Relaxed crystal structures

Sc4Pd7Ge6 (Im-3m), relaxed in r2SCAN:
{"group": "Im-3m", "cell": {"a": 8.265}, "sites": [["Sc", "8c", 0.25, 0.25, 0.25], ["Pd", "2a", 0, 0, 0], ["Pd", "12d", 0.25, 0, 0.5], ["Ge", "12e", 0.3141, 0, 0]]}

Sc4Ru7Ge6 (Im-3m), relaxed in LDA:
{"group": "Im-3m", "cell": {"a": 7.993}, "sites": [["Sc", "8c", 0.25, 0.25, 0.25], ["Ru", "2a", 0, 0, 0], ["Ru", "12d", 0.25, 0, 0.5], ["Ge", "12e", 0.3086, 0, 0]]}
